Relaxed surfaces of Hf6N (P-31m)

Miller indices refer to the conventional cell with roughly a = 5.6 Å, c = 5.1 Å. A slab's termination, or an adsorbate's site, needn't be the most stable one. Unless it was free, the lattice is the bulk crystal's, which may come from another functional.

A (2-1-11) slab (30 Hf and 5 N atoms), relaxed in r2SCAN:
35
Lattice="7.5662 0 0 1.4186 7.432 0 0 0 25.2377" pbc="T T F"
Hf 4.251 1.488 7.632
N 2.066 1.709 7.618
Hf 2.258 3.896 7.632
Hf 7.791 6.444 7.624
Hf 7.44 1.852 8
Hf 5.291 4.376 7.997
Hf 3.214 6.961 8
Hf 7.75 4.367 9.937
Hf 5.743 6.794 9.937
Hf 2.257 1.867 9.995
N 5.511 4.559 10.164
Hf 5.321 2.333 10.353
Hf 3.289 4.789 10.353
Hf 8.776 7.259 10.396
Hf 5.725 4.735 12.363
Hf 7.772 2.216 12.459
Hf 3.634 7.219 12.459
N 0 0 12.619
Hf 5.351 0.213 12.779
Hf 1.213 5.216 12.779
Hf 3.26 2.697 12.875
Hf 0.209 0.173 14.841
Hf 5.696 2.643 14.885
Hf 3.664 5.099 14.885
N 3.474 2.873 15.074
Hf 6.728 5.566 15.243
Hf 3.242 0.638 15.301
Hf 1.234 3.065 15.301
Hf 5.771 0.471 17.238
Hf 3.694 3.056 17.241
Hf 1.545 5.58 17.238
Hf 1.194 0.988 17.614
Hf 6.726 3.536 17.606
N 6.919 5.723 17.62
Hf 4.734 5.944 17.606

A (11-21) slab (60 Hf and 10 N atoms), relaxed in r2SCAN:
70
Lattice="7.5662 0 0 -2.8372 14.8641 0 0 0 27.2314" pbc="T T F"
Hf 3.569 1.315 8.549
Hf 5.61 3.733 8.605
Hf 0.106 6.17 8.638
Hf 4.178 11.047 8.606
Hf 2.211 8.609 8.661
Hf -1.385 13.688 8.659
Hf 0.652 1.932 8.917
Hf 2.975 13.846 8.876
Hf 2.652 4.208 9.026
Hf 1.121 11.438 8.986
Hf 4.681 6.646 9.11
Hf -0.914 9.008 9.072
N 7.437 0.102 9.416
N 4.159 2.871 9.986
N 2.687 10.246 9.995
Hf 5.706 1.524 10.771
Hf -1.261 11.538 10.898
Hf 0.703 13.938 10.875
Hf 0.165 4.115 10.969
Hf 2.164 6.507 10.998
Hf 4.252 9.023 10.977
Hf 3.11 11.959 11.346
Hf 2.577 2.13 11.367
Hf 4.603 4.524 11.414
Hf 1.119 9.499 11.392
Hf -2.321 14.434 11.415
Hf -0.897 7.012 11.46
N -0.786 13.168 12.396
N 0.642 5.729 12.48
Hf 0.759 11.887 13.334
Hf 0.123 1.931 13.352
Hf 2.197 4.444 13.387
Hf 4.274 6.943 13.423
Hf -1.288 9.387 13.434
Hf 2.839 14.374 13.36
Hf 4.581 2.466 13.844
Hf -2.338 12.387 13.797
Hf -0.332 14.831 13.808
Hf -0.911 4.98 13.879
Hf 1.102 7.4 13.872
Hf 3.182 9.888 13.898
N 6.136 1.182 14.751
N 4.727 8.606 14.835
Hf 2.176 2.386 15.817
Hf -1.304 7.34 15.817
Hf 2.822 12.275 15.839
Hf -2.728 14.762 15.772
Hf 4.202 4.781 15.865
Hf 0.831 9.815 15.886
Hf 4.614 0.403 16.233
Hf 6.614 2.796 16.263
Hf 5.202 10.236 16.333
Hf -0.311 12.751 16.255
Hf 3.239 7.836 16.357
Hf 1.073 5.386 16.46
N 2.62 4.039 17.245
N 1.254 11.528 17.236
N -0.658 6.808 17.815
Hf 2.097 0.265 18.122
Hf 4.126 2.702 18.205
Hf 2.82 10.336 18.245
Hf 4.855 12.767 18.16
Hf 6.126 4.978 18.315
Hf 0.966 7.929 18.355
Hf 6.672 0.741 18.593
Hf 1.168 3.178 18.626
Hf 5.326 8.086 18.573
Hf -0.237 10.728 18.625
Hf 1.73 13.166 18.571
Hf 3.209 5.596 18.682

A (10-10) slab (18 Hf and 3 N atoms), relaxed in r2SCAN:
21
Lattice="5.1223 0 0 0 5.5686 0 0 0 27.799" pbc="T T F"
Hf 1.252 1.082 7.614
Hf 3.871 4.486 7.614
N 0 0 8.98
Hf 3.808 1.843 9.125
Hf 1.314 3.726 9.125
Hf 1.273 0.908 10.669
Hf 3.849 4.66 10.669
Hf 3.819 1.884 12.316
Hf 1.304 3.685 12.316
Hf 1.289 0.964 13.899
N 0 2.784 13.899
Hf 3.833 4.605 13.899
Hf 3.819 1.884 15.483
Hf 1.304 3.685 15.483
Hf 1.273 0.908 17.13
Hf 3.849 4.66 17.13
Hf 3.808 1.843 18.674
Hf 1.314 3.726 18.674
N 0 0 18.819
Hf 1.252 1.082 20.185
Hf 3.871 4.486 20.185

A (0001) slab (18 Hf and 3 N atoms), relaxed in r2SCAN:
21
Lattice="5.5686 0 0 -2.7843 4.8226 0 0 0 27.8419" pbc="T T F"
Hf 3.78 0 7.549
Hf 0.894 1.549 7.549
Hf -1.89 3.274 7.549
N 0 0 8.818
Hf 1.833 0 10.055
Hf -0.916 1.587 10.055
Hf 1.868 3.235 10.055
Hf 3.747 0 12.647
Hf 0.911 1.578 12.647
Hf -1.873 3.245 12.647
N 0 0 13.921
Hf 1.822 0 15.195
Hf -0.911 1.578 15.195
Hf 1.873 3.245 15.195
Hf 3.736 0 17.787
Hf 0.916 1.587 17.787
Hf -1.868 3.235 17.787
N 0 0 19.024
Hf 1.788 0 20.293
Hf -0.894 1.549 20.293
Hf 1.89 3.274 20.293

A (11-21) slab (30 Hf and 5 N atoms), relaxed in r2SCAN with the first 14 atoms held:
35
Lattice="7.5662 0 0 1.4186 7.432 0 0 0 26.2518" pbc="T T F"
N 0 0 11.413
Hf 1.549 1.281 12.393
Hf 7.066 3.799 12.439
Hf 5.056 6.229 12.439
Hf 6.017 0.765 12.833
Hf 1.88 5.767 12.833
Hf 3.968 3.282 12.88
N 5.517 4.564 13.859
Hf 7.066 5.845 14.839
Hf 3.598 0.93 14.885
Hf 1.588 3.36 14.885
Hf 0.5 0.414 15.326
Hf 5.978 2.898 15.279
Hf 3.968 5.329 15.279
Hf 4.977 2.088 7.647
Hf 2.984 4.498 7.647
Hf 8.442 6.983 7.61
Hf 1.951 1.613 7.994
Hf 7.436 4.115 8.059
Hf 5.437 6.533 8.059
N 3.475 2.875 9.002
Hf 7.088 1.633 9.949
Hf 2.933 6.656 9.949
Hf 5.018 4.151 9.973
Hf 3.928 1.185 10.38
Hf 1.901 3.636 10.38
Hf 7.437 6.152 10.419
N 2.034 1.682 16.255
Hf 5.649 0.523 17.32
Hf 3.528 2.918 17.268
Hf 1.573 5.451 17.32
Hf 2.507 0.053 17.597
Hf 0.522 2.453 17.597
Hf 5.906 4.885 17.801
N 7.397 6.119 18.152

A (3-1-22) slab (42 Hf and 7 N atoms), relaxed in r2SCAN:
49
Lattice="7.5662 0 0 0.6306 12.2425 0 0 0 25.431" pbc="T T F"
Hf 1.253 0.194 7.704
Hf 5.808 0.56 8.14
Hf 3.309 2.467 8.168
N 5.517 2.69 8.19
Hf 0.146 2.78 8.565
Hf 5.328 4.827 8.603
Hf 2.277 5.228 9.07
Hf 7.324 7.294 9.11
Hf 1.886 9.803 9.521
Hf 4.314 7.704 9.579
N 4.066 9.87 9.693
Hf 3.948 12.102 9.904
Hf 6.266 10.042 9.985
Hf 0.223 0.267 10.509
Hf 5.311 2.371 10.535
Hf 2.249 2.727 10.973
Hf 7.38 4.819 10.991
N 2.042 4.946 11.221
Hf 1.816 7.178 11.448
Hf 4.265 5.14 11.452
Hf 6.342 7.557 12.013
Hf 3.871 9.641 11.958
Hf 0.824 10.04 12.431
Hf 5.981 12.054 12.503
N 0 0 12.716
Hf 2.216 0.188 12.928
Hf 7.373 2.203 13
Hf 1.855 4.685 13.418
Hf 4.326 2.601 13.473
Hf 6.381 5.065 13.983
Hf 3.932 7.102 13.979
N 6.155 7.296 14.21
Hf 0.817 7.423 14.44
Hf 5.948 9.516 14.459
Hf 2.886 9.872 14.896
Hf 7.974 11.976 14.922
Hf 1.931 2.2 15.446
Hf 4.249 0.14 15.527
N 4.13 2.372 15.738
Hf 6.31 2.44 15.91
Hf 3.883 4.539 15.852
Hf 0.873 4.949 16.321
Hf 5.92 7.014 16.361
Hf 2.869 7.415 16.828
Hf 8.05 9.463 16.866
N 2.68 9.552 17.241
Hf 4.887 9.776 17.263
Hf 2.389 11.682 17.291
Hf 6.944 12.049 17.727

A (11-22) slab (36 Hf and 6 N atoms), relaxed in r2SCAN:
42
Lattice="7.5662 0 0 0 9.6451 0 0 0 25.0506" pbc="T T F"
Hf 6.202 0 7.616
Hf 6.291 3.288 7.709
Hf 6.291 6.357 7.709
N 4.154 0 7.941
Hf 2.069 0 8.047
Hf 1.767 3.285 8.249
Hf 1.767 6.36 8.249
Hf 4.282 1.659 9.374
Hf 4.242 4.823 9.378
Hf 4.282 7.986 9.374
N 1.974 4.823 9.746
Hf 7.382 1.563 9.941
Hf 7.382 8.083 9.941
Hf 7.315 4.823 10.046
Hf 2.204 0 11.279
Hf 2.264 3.255 11.294
Hf 2.264 6.39 11.294
N 0.017 0 11.548
Hf 5.367 0 11.811
Hf 5.318 3.253 11.92
Hf 5.318 6.392 11.92
Hf 0.199 1.569 13.131
Hf 0.199 8.076 13.131
Hf 0.15 4.823 13.239
N 5.5 4.823 13.502
Hf 3.253 1.567 13.756
Hf 3.313 4.823 13.772
Hf 3.253 8.078 13.756
Hf 5.768 0 15.005
Hf 5.701 3.26 15.109
Hf 5.701 6.385 15.109
N 3.543 0 15.304
Hf 1.275 0 15.673
Hf 1.235 3.163 15.677
Hf 1.235 6.482 15.677
Hf 3.75 1.537 16.802
Hf 3.75 8.108 16.802
Hf 3.448 4.823 17.004
N 1.363 4.823 17.11
Hf 6.792 1.535 17.342
Hf 6.792 8.11 17.342
Hf 6.881 4.823 17.435

A (2-1-12) slab (36 Hf and 6 N atoms), relaxed in r2SCAN:
42
Lattice="7.5662 0 0 0 9.6451 0 0 0 25.1037" pbc="T T F"
Hf 0.308 0 7.697
Hf 0.415 3.318 7.701
N 2.037 4.823 7.742
Hf 0.415 6.327 7.701
Hf 3.579 0 8.195
Hf 3.525 3.286 8.21
Hf 3.525 6.359 8.21
Hf 5.962 1.569 9.422
Hf 5.941 4.823 9.427
Hf 5.962 8.077 9.422
N 7.538 0 9.77
Hf 1.579 1.565 9.961
Hf 1.579 8.08 9.961
Hf 1.531 4.823 10.074
Hf 3.921 0 11.286
Hf 3.958 3.253 11.285
Hf 3.958 6.392 11.285
N 5.512 4.823 11.625
Hf 7.128 0 11.897
Hf 7.056 3.252 11.984
Hf 7.056 6.393 11.984
Hf 1.929 1.57 13.12
Hf 1.929 8.075 13.12
Hf 1.857 4.823 13.207
N 3.473 0 13.478
Hf 5.027 1.569 13.818
Hf 5.064 4.823 13.817
Hf 5.027 8.076 13.818
Hf 7.453 0 15.03
Hf 7.406 3.258 15.143
Hf 7.406 6.388 15.143
N 1.447 4.823 15.333
Hf 3.044 0 15.677
Hf 3.023 3.254 15.682
Hf 3.023 6.391 15.682
Hf 5.46 1.536 16.893
Hf 5.406 4.823 16.909
Hf 5.46 8.109 16.893
N 6.948 0 17.362
Hf 1.004 1.504 17.403
Hf 1.11 4.823 17.406
Hf 1.004 8.141 17.403

A (3-1-22) slab (42 Hf and 7 N atoms), relaxed in r2SCAN with the first 17 atoms held:
49
Lattice="7.5662 0 0 0.6306 12.2425 0 0 0 24.9381" pbc="T T F"
Hf 2.258 2.75 10.963
Hf 7.396 4.79 11.012
N 2.049 4.96 11.23
Hf 4.269 5.131 11.449
Hf 1.84 7.171 11.498
Hf 6.357 7.556 11.991
Hf 3.889 9.647 11.955
Hf 0.84 10.032 12.448
Hf 5.978 12.072 12.497
N 0 0 12.716
Hf 2.219 0.171 12.934
Hf 7.357 2.211 12.983
Hf 1.84 4.686 13.44
Hf 4.308 2.596 13.476
Hf 6.357 5.072 13.933
Hf 3.928 7.112 13.982
N 6.148 7.282 14.201
Hf 1.348 0.034 7.704
Hf 4.399 10.173 7.759
Hf 3.348 2.43 8.15
Hf 5.793 0.467 8.215
N 5.542 2.652 8.181
Hf 0.184 2.719 8.544
Hf 5.351 4.793 8.604
Hf 2.275 5.196 9.059
Hf 7.315 7.32 9.072
Hf 1.907 9.805 9.481
Hf 4.316 7.678 9.582
N 4.103 9.9 9.792
Hf 6.348 10.034 10.005
Hf 3.959 12.14 10.005
Hf 0.233 0.285 10.514
Hf 5.331 2.366 10.536
Hf 0.799 7.405 14.443
Hf 5.955 9.505 14.455
Hf 2.858 9.891 14.872
Hf 7.957 11.979 14.94
Hf 1.961 2.195 15.431
Hf 4.233 0.129 15.51
N 4.168 2.356 15.778
Hf 6.333 2.51 15.85
Hf 3.861 4.539 15.855
Hf 0.859 4.944 16.325
Hf 5.915 7.098 16.38
Hf 0.491 9.419 16.718
Hf 2.879 7.437 16.824
N 2.662 9.559 17.212
Hf 4.827 9.844 17.246
Hf 2.376 11.669 17.252

A (2-1-13) slab (48 Hf and 8 N atoms), relaxed in r2SCAN:
56
Lattice="9.6451 0 0 4.8226 9.7984 0 0 0 26.451" pbc="T T F"
Hf 9.645 0.86 7.689
Hf 3.317 0.816 7.768
Hf 6.328 0.816 7.768
N 4.823 2.413 8.095
Hf 3.279 3.771 8.799
Hf 6.367 3.771 8.799
Hf 9.645 3.85 8.802
Hf 6.37 8.375 8.939
Hf 12.92 8.375 8.939
Hf 9.645 8.178 8.951
N 9.645 0.006 9.629
Hf 1.557 1.519 10.168
Hf 8.088 1.519 10.168
Hf 4.823 1.452 10.261
Hf 4.823 5.913 10.442
Hf 8.089 5.913 10.468
Hf 11.202 5.913 10.468
N 9.645 7.415 11.014
Hf 8.051 8.846 11.61
Hf 11.24 8.846 11.61
Hf 4.823 8.906 11.613
Hf 3.25 3.607 11.889
Hf 6.395 3.607 11.889
Hf 9.645 3.567 11.905
N 4.823 5.066 12.501
Hf 3.24 6.503 13.14
Hf 6.405 6.503 13.14
Hf 9.645 6.589 13.084
Hf 1.582 1.226 13.311
Hf 8.063 1.226 13.311
Hf 4.823 1.14 13.367
N 9.645 2.663 13.95
Hf 4.823 4.162 14.546
Hf 8.073 4.122 14.562
Hf 11.218 4.122 14.562
Hf 4.823 8.621 14.838
Hf 8.051 8.681 14.841
Hf 11.24 8.681 14.841
N 4.823 0.314 15.437
Hf 3.266 1.816 15.983
Hf 6.379 1.816 15.983
Hf 9.645 1.816 16.009
Hf 9.645 6.277 16.191
Hf 3.266 6.21 16.284
Hf 6.379 6.21 16.284
N 4.823 7.723 16.822
Hf 6.37 9.153 17.512
Hf 12.92 9.153 17.512
Hf 9.645 9.35 17.501
Hf 4.823 3.879 17.649
Hf 8.101 3.958 17.652
Hf 11.189 3.958 17.652
N 9.645 5.317 18.356
Hf 8.139 6.913 18.683
Hf 11.151 6.913 18.683
Hf 4.823 6.869 18.762

A (3-1-21) slab (36 Hf and 6 N atoms), relaxed in r2SCAN:
42
Lattice="7.5662 0 0 -2.6798 10.587 0 0 0 24.9617" pbc="T T F"
Hf 1.543 9.349 7.713
Hf 4.807 9.73 7.894
Hf 3.601 7.055 8.144
N 1.408 7.275 8.13
Hf -0.799 7.47 8.511
Hf 5.747 4.622 8.727
Hf 1.155 5.204 8.93
Hf 0.126 2.143 9.235
Hf 3.274 2.639 9.496
N 7.544 0.029 9.837
Hf -0.45 10.282 9.812
Hf 5.328 0.243 10.082
Hf 1.62 7.884 10.413
Hf 4.675 8.481 10.649
Hf 3.695 5.475 10.858
Hf -0.833 6.03 11.285
Hf 5.691 3.139 11.445
N 3.46 3.356 11.554
Hf 1.247 3.608 11.671
Hf 0.203 0.695 11.992
Hf 3.277 1.237 12.295
Hf -0.44 8.831 12.667
Hf 2.634 9.373 12.97
Hf 1.591 6.46 13.29
N -0.623 6.712 13.408
Hf 4.712 6.929 13.517
Hf 3.671 4.039 13.677
Hf -0.858 4.593 14.103
Hf 5.728 1.588 14.312
Hf 1.217 2.184 14.549
Hf 5.076 9.825 14.88
N 2.859 10.04 15.125
Hf 0.608 10.374 15.149
Hf -0.436 7.429 15.466
Hf 2.711 7.926 15.726
Hf 1.683 4.864 16.032
Hf 4.656 5.446 16.235
Hf 3.636 2.598 16.45
N 1.43 2.793 16.832
Hf 6.802 3.013 16.818
Hf 5.597 0.338 17.068
Hf 1.294 0.719 17.248

A (21-32) slab (84 Hf and 14 N atoms), relaxed in r2SCAN:
98
Lattice="12.2587 0 0 0.7785 15.1124 0 0 0 25.3954" pbc="T T F"
Hf 3.948 0.335 7.878
Hf 4.342 7.827 7.927
Hf 6.484 12.951 7.923
Hf 6.229 5.386 8.001
Hf 3.807 3.43 8.391
Hf 1.802 5.945 8.354
Hf 4.069 10.911 8.4
Hf 2.143 13.613 8.469
Hf 1.378 1.69 8.679
Hf 11.887 11.554 8.817
Hf 11.513 4.067 8.852
Hf 1.588 8.971 8.873
N 5.059 1.78 9.021
N 5.406 9.311 9.012
Hf 11.43 14.562 9.193
Hf 9.036 2.234 9.273
Hf 9.458 9.673 9.288
Hf 11.394 7.106 9.356
N 0.301 0.121 9.46
Hf 6.425 0.18 9.638
Hf 6.802 7.751 9.696
Hf 9.091 12.701 9.734
Hf 8.809 5.258 9.794
Hf 6.609 10.795 10.129
Hf 6.263 3.238 10.189
Hf 4.625 13.302 10.236
Hf 4.278 5.756 10.276
N 10.185 3.571 10.521
N 10.526 11.121 10.451
Hf 1.812 3.923 10.707
Hf 2.172 11.484 10.678
Hf 3.66 1.427 10.773
Hf 4.018 8.944 10.777
Hf 11.547 1.884 11.037
Hf 11.914 9.522 11.199
Hf 1.579 6.978 11.287
Hf 1.963 14.532 11.311
Hf 8.91 0.037 11.625
Hf 11.267 5.07 11.742
Hf 9.357 7.61 11.681
Hf 11.585 12.646 11.673
N 2.936 5.365 12.036
N 3.315 12.916 12.022
Hf 6.86 5.691 12.148
Hf 9.131 10.738 12.146
Hf 7.239 13.232 12.139
Hf 8.784 3.186 12.191
Hf 4.695 11.312 12.629
Hf 6.185 1.22 12.737
Hf 4.323 3.763 12.658
Hf 6.591 8.783 12.766
Hf 1.724 1.797 13.205
Hf 2.156 9.358 13.25
Hf 4.426 14.405 13.248
Hf 4.047 6.864 13.257
N 7.971 7.179 13.374
N 8.35 14.73 13.36
Hf 11.96 7.449 13.722
Hf 1.929 12.486 13.715
Hf 12.278 15.026 13.654
Hf 1.597 4.946 13.771
Hf 9.323 5.563 14.084
Hf 9.707 13.117 14.109
Hf 11.631 10.573 14.197
Hf 11.219 3.099 14.358
Hf 6.848 3.556 14.622
Hf 7.268 11.152 14.618
Hf 8.695 1.06 14.689
Hf 9.114 8.611 14.718
N 0.322 1.413 14.875
N 0.76 8.975 14.945
Hf 7.008 14.34 15.119
Hf 4.244 1.745 15.207
Hf 6.661 6.793 15.159
Hf 4.677 9.301 15.267
Hf 2.477 14.837 15.602
Hf 2.195 7.395 15.661
Hf 4.484 12.345 15.699
Hf 4.083 4.803 15.758
N 10.207 4.862 15.936
Hf 12.151 12.99 16.04
Hf 1.471 2.749 16.123
Hf 1.828 10.423 16.107
Hf 12.115 5.534 16.203
N 5.448 3.203 16.374
N 5.88 10.784 16.383
Hf 11.254 0.916 16.544
Hf 9.698 11.125 16.522
Hf 11.657 8.542 16.578
Hf 9.13 3.293 16.716
Hf 9.143 6.482 16.926
Hf 6.701 1.553 17.005
Hf 7.217 9.184 16.995
Hf 9.484 14.151 17.042
Hf 5.057 14.71 17.395
Hf 6.559 4.648 17.517
Hf 4.802 7.145 17.472
Hf 6.944 12.269 17.469
